Relaxed surfaces of AlInS3 (P61)

Miller indices refer to the conventional cell with roughly a = 6.8 Å, c = 18.6 Å. A slab's termination, or an adsorbate's site, needn't be the most stable one. Unless it was free, the lattice is the bulk crystal's, which may come from another functional.

A (10-10) slab (12 Al, 12 In and 36 S atoms), relaxed in r2SCAN:
60
Lattice="6.8143 0 0 0 18.491 0 0 0 26.1681" pbc="T T F"
S 4.742 0.197 7.134
S 4.651 11.74 7.197
S 2.037 14.994 7.343
In 3.293 16.962 7.771
Al 6.024 10.433 8.225
S 0.687 12.018 8.889
Al 5.379 13.027 8.862
S 5.388 15.215 8.981
Al 0.749 15.742 9.001
S 1.759 5.972 9.068
S 5.76 8.516 9.13
In 5.844 0.483 9.297
S 1.29 17.904 9.27
S 5.863 3.016 9.488
In 1.157 4.009 10.335
S 4.505 12.163 10.892
In 2.048 12.561 10.923
S 1.889 15.016 10.915
Al 2.406 6.637 11.041
In 4.732 9.655 11.028
S 2.643 2.291 11.095
Al 4.485 3.43 11.241
S 4.715 17.882 11.186
S 4.54 5.744 11.279
S 2.331 8.926 11.264
S 1.32 5.469 12.647
Al 5.538 0.324 12.95
In 0.816 15.759 13.017
S 0.944 18.245 13.032
S 5.723 2.613 13.065
S 5.87 9 13.136
S 1.091 11.859 13.103
In 5.998 6.513 13.152
Al 1.276 9.57 13.218
S 5.494 14.715 13.521
Al 2.329 12.676 14.927
S 2.274 14.99 14.889
S 4.483 18.171 14.904
S 2.1 8.636 14.982
In 2.083 0.41 15.14
S 4.172 11.537 15.073
Al 4.409 15.883 15.127
In 4.766 3.316 15.245
S 2.31 2.918 15.276
S 4.926 5.771 15.253
In 5.657 13.254 15.834
S 0.951 12.262 16.68
S 5.525 8.658 16.898
In 0.97 9.729 16.871
S 1.054 17.762 17.038
S 5.056 15.217 17.1
S 1.426 5.969 17.187
Al 6.065 6.497 17.168
S 6.128 2.772 17.279
Al 1.436 3.782 17.306
Al 0.79 1.187 17.943
In 3.521 7.716 18.397
S 4.777 5.749 18.825
S 2.163 2.494 18.972
S 2.072 9.442 19.034

A (10-10) slab (12 Al, 12 In and 36 S atoms), relaxed in r2SCAN with the first 24 atoms held:
60
Lattice="6.8143 0 0 0 18.491 0 0 0 27.9176" pbc="T T F"
S 0.952 18.428 11.133
S 5.535 14.82 11.278
S 2.11 8.656 12.716
Al 2.332 12.803 12.846
S 2.308 15.097 12.9
Al 4.461 15.885 12.858
S 4.496 18.178 12.905
S 4.238 11.738 12.986
S 4.743 6.1 13.071
S 2.288 3.019 13.197
In 2.121 0.541 13.266
In 4.72 3.622 13.251
In 1.286 9.786 14.651
S 1.119 12.264 14.721
In 5.502 12.868 14.667
S 5.478 15.346 14.846
S 5.984 2.493 14.932
S 1.099 5.851 15.018
S 5.725 8.933 15.012
Al 1.076 3.557 15.072
Al 5.761 6.639 15.059
S 1.297 17.902 15.202
S 4.687 5.575 16.64
S 2.455 9.182 16.784
S 1.624 6.207 6.921
S 5.362 3.39 7.368
In 4.28 1.327 8.17
In 0.671 4.486 8.227
Al 2.162 7.089 8.936
S 2.351 2.663 9.038
S 2.337 9.218 9.157
S 4.846 17.789 9.184
Al 4.189 3.987 9.297
S 4.307 6.163 9.303
S 0.991 5.697 10.432
S 5.41 2.745 10.883
S 5.834 9.521 10.943
Al 5.5 0.437 11.028
In 5.876 7.189 11.041
Al 1.242 9.916 10.987
S 1.334 12.18 11.012
In 0.673 16.049 11.478
In 2.734 6.803 16.439
Al 2.165 0.671 16.93
S 2.073 2.935 16.905
Al 4.722 9.683 16.89
In 4.345 16.435 16.876
S 4.387 0.275 16.974
S 4.811 11.99 17.035
S 2.417 14.943 17.486
Al 6.032 13.233 18.621
S 5.914 15.409 18.614
S 5.375 8.544 18.734
S 1.07 18.463 18.761
S 1.056 11.908 18.88
Al 1.245 16.335 18.982
In 5.942 10.573 19.747
In 2.736 13.732 19.69
S 4.859 12.636 20.549
S 1.783 15.452 20.997

A (10-11) slab (24 Al, 24 In and 72 S atoms), relaxed in r2SCAN with the first 44 atoms held:
120
Lattice="13.6286 0 0 3.4071 19.4099 0 0 0 25.6117" pbc="T T F"
In 1.286 6.421 10.944
In 8.1 6.421 10.944
S 2.308 12.013 10.89
S 9.123 12.013 10.89
S 5.725 5.498 11.028
S 12.54 5.498 11.028
S 5.595 18.458 10.967
S 12.409 18.458 10.967
Al 4.461 12.776 11.09
Al 11.275 12.776 11.09
S 4.687 1.804 11.558
S 11.501 1.804 11.558
S 7.933 8.76 11.763
S 14.747 8.76 11.763
S 4.496 14.947 11.832
S 11.31 14.947 11.832
In 5.502 9.352 11.896
In 12.316 9.352 11.896
In 2.598 2.803 12.143
In 9.413 2.803 12.143
In 8.936 15.65 12.435
In 15.75 15.65 12.435
S 2.455 5.197 12.792
S 9.269 5.197 12.792
S 5.478 11.658 12.82
S 12.293 11.658 12.82
Al 4.685 5.676 13.063
Al 11.499 5.676 13.063
S 9.103 18.032 13.122
S 15.917 18.032 13.122
In 4.72 18.591 13.357
In 11.534 18.591 13.357
S 4.627 7.859 13.767
S 11.441 7.859 13.767
S 1.336 1.596 13.94
S 8.15 1.596 13.94
S 8.112 13.985 13.935
S 14.926 13.985 13.935
S 5.517 4.139 14.379
S 12.331 4.139 14.379
S 5.984 17.003 14.616
S 12.798 17.003 14.616
S 2.128 10.448 14.882
S 8.942 10.448 14.882
S 11.899 7.41 6.891
S 9.13 0.099 7.629
S 5.621 19.053 7.812
S 8.542 9.335 7.949
Al 13.764 7.763 7.962
S 5.477 16.954 7.985
S 14.686 9.762 8.111
S 11.897 3.233 8.155
Al 10.109 7.7 8.199
S 11.077 15.907 8.233
S 4.683 3.2 8.282
S 10.28 13.999 8.298
In 11.096 1.026 8.64
S 1.504 6.128 8.584
In 4.298 0.893 8.864
S 9.194 5.803 8.914
S 9.347 18.629 9.097
S 5.655 12.694 9.201
S 15.982 18.606 9.227
In 7.963 13.62 9.274
Al 7.819 0.32 9.357
S 12.512 11.914 9.458
Al 0.805 0.215 9.56
In 14.258 13.4 9.824
S 4.212 8.856 9.947
S 11.011 8.971 9.989
Al 2.21 9.799 9.979
Al 8.979 9.913 9.996
S 1.09 2.434 10.142
S 7.858 2.511 10.16
Al 5.712 3.322 10.228
Al 12.546 3.323 10.232
S 14.464 15.751 10.179
Al 5.581 16.348 10.223
Al 12.132 16.311 10.193
S 7.774 15.88 10.305
In 10.98 11.749 14.942
In 4.345 11.754 15.024
Al 7.881 17.923 14.974
Al 14.777 17.922 15.111
In 2.565 8.097 15.494
S 7.65 6.895 15.612
S 4.645 0.676 15.692
S 11.282 0.747 15.651
Al 12.574 7.959 15.731
S 14.361 6.679 15.782
Al 5.868 8.068 15.81
S 4.304 13.982 15.899
Al 9.038 14.359 15.904
Al 15.754 14.513 15.921
Al 2.452 1.461 16.022
Al 9.199 1.678 15.996
S 11.191 13.878 16.061
In 4.124 4.743 16.21
Al 14.323 11.436 16.26
S 12.526 10.185 16.442
In 11.184 4.566 16.51
S 5.719 10.251 16.473
S 8.931 3.699 16.73
In 9.189 8.408 16.679
S 15.562 16.61 16.743
S 8.816 16.722 16.676
Al 7.883 11.193 16.826
S 1.175 0.024 17.122
S 4.231 7.109 17.108
In 9.769 18.97 17.091
In 13.019 1.609 17.237
S 2.569 3.32 17.245
S 11.206 7.048 17.254
S 14.632 13.196 17.417
S 7.707 13.357 17.386
In 12.715 16.054 17.445
S 8.518 0.175 17.623
In 5.734 15.61 17.582
S 12.54 3.594 18.355
S 8.685 9.95 18.452

A (20-21) slab (24 Al, 24 In and 72 S atoms), relaxed in r2SCAN with the first 43 atoms held:
120
Lattice="6.8143 0 0 3.4071 37.4499 0 0 0 25.915" pbc="T T F"
In 8.909 30.391 10.843
In 4.72 2.294 10.901
S 4.743 4.769 11.115
S 7.767 17.248 11.143
Al 5.536 17.798 11.117
S 2.11 7.349 11.167
S 8.886 32.809 11.411
S 5.595 20.064 11.472
S 8.094 22.877 11.642
S 4.238 10.35 11.918
Al 2.332 11.423 11.948
In 6.006 23.953 12.071
S 4.704 35.277 12.164
S 5.984 0.913 12.384
S 2.308 13.68 12.363
Al 4.461 14.465 12.446
S 5.862 26.417 12.353
Al 8.092 26.932 12.549
Al 1.076 1.943 12.69
S 4.496 16.722 12.854
S 8.034 29.196 12.917
S 1.099 4.216 12.998
Al 5.761 4.988 13.163
In 1.286 8.16 13.256
In 2.121 17.508 13.345
S 5.725 7.26 13.478
S 5.535 31.922 13.631
In 7.623 33.078 13.559
S 1.119 10.596 13.715
S 2.288 19.966 13.667
In 5.502 11.201 13.757
In 4.72 20.554 13.815
S 4.743 23.029 14.028
Al 5.536 36.058 14.031
S 8.924 25.609 14.08
S 7.767 35.508 14.057
S 5.478 13.619 14.324
S 2.188 0.874 14.386
S 4.687 3.688 14.556
S 4.238 28.61 14.832
Al 9.146 29.683 14.862
In 2.598 4.763 14.985
S 8.112 16.087 15.078
S 4.573 6.453 7.342
S 4.895 11.275 7.432
In 3.976 18.378 7.36
S 1.891 8.505 7.741
S 8.902 33.142 7.656
S 5.712 20.843 7.922
Al 2.495 6.4 8.079
In 4.408 9.056 8.134
S 8.37 23.926 8.119
S 4.836 28.166 8.127
S 2.101 14.349 8.329
S 1.212 4.719 8.432
S 4.334 36.404 8.442
S 5.268 1.746 8.547
In 4.033 33.958 8.685
In 7.784 21.694 8.818
S 7.839 29.756 8.849
In 3.773 12.778 9.037
Al 9.175 37.21 9.098
S 5.067 16.868 9.219
Al 5.675 29.862 9.238
S 5.766 32.434 9.204
In 6.1 5.903 9.33
S 2.578 20.035 9.521
Al 7.767 33.414 9.518
Al 4.486 21.117 9.732
Al 1.184 8.929 9.872
S 1.484 11.125 9.923
S 7.726 35.733 9.867
S 5.828 8.268 10.054
Al 2.315 24.18 10.144
S 4.49 23.439 10.159
In 7.699 14.909 10.352
In 4.522 27.362 10.41
S 9.027 26.477 10.533
In 5.616 36.83 10.625
S 2.255 1.798 10.74
S 5.601 13.488 10.762
S 4.538 29.807 11.214
S 9.198 31.967 15.197
S 2.562 7.242 15.253
Al 4.573 32.714 15.446
Al 4.751 7.883 15.479
S 5.892 19.336 15.481
S 4.414 10.126 15.728
Al 7.984 19.963 15.699
S 7.903 22.415 15.799
S 4.604 35.021 15.801
Al 5.813 23.21 16.015
S 5.619 25.521 15.966
In 7.78 26.596 15.967
In 9.124 35.793 16.165
In 3.89 14.147 16.321
S 5.503 0.835 16.524
S 2.078 12.543 16.607
S 7.896 28.978 16.568
In 1.174 1.706 16.711
S 1.209 4.083 16.843
Al 4.18 27.043 16.815
In 5.49 29.829 16.82
Al 2.183 16.915 17.012
S 4.357 16.312 17.081
In 2.788 23.462 17.13
Al 5.916 10.693 17.288
S 5.732 7.334 17.404
S 2.186 19.134 17.412
S 5.39 32.13 17.377
Al 7.557 13.894 17.662
S 4.762 22.341 17.73
S 7.084 8.912 17.776
S 2.468 25.808 17.796
Al 7.487 37.332 18.022
S 5.644 12.72 18.057
S 8.018 35.24 18.231
S 4.836 28.228 18.494
S 2.151 0.593 18.637
S 7.79 15.779 18.596
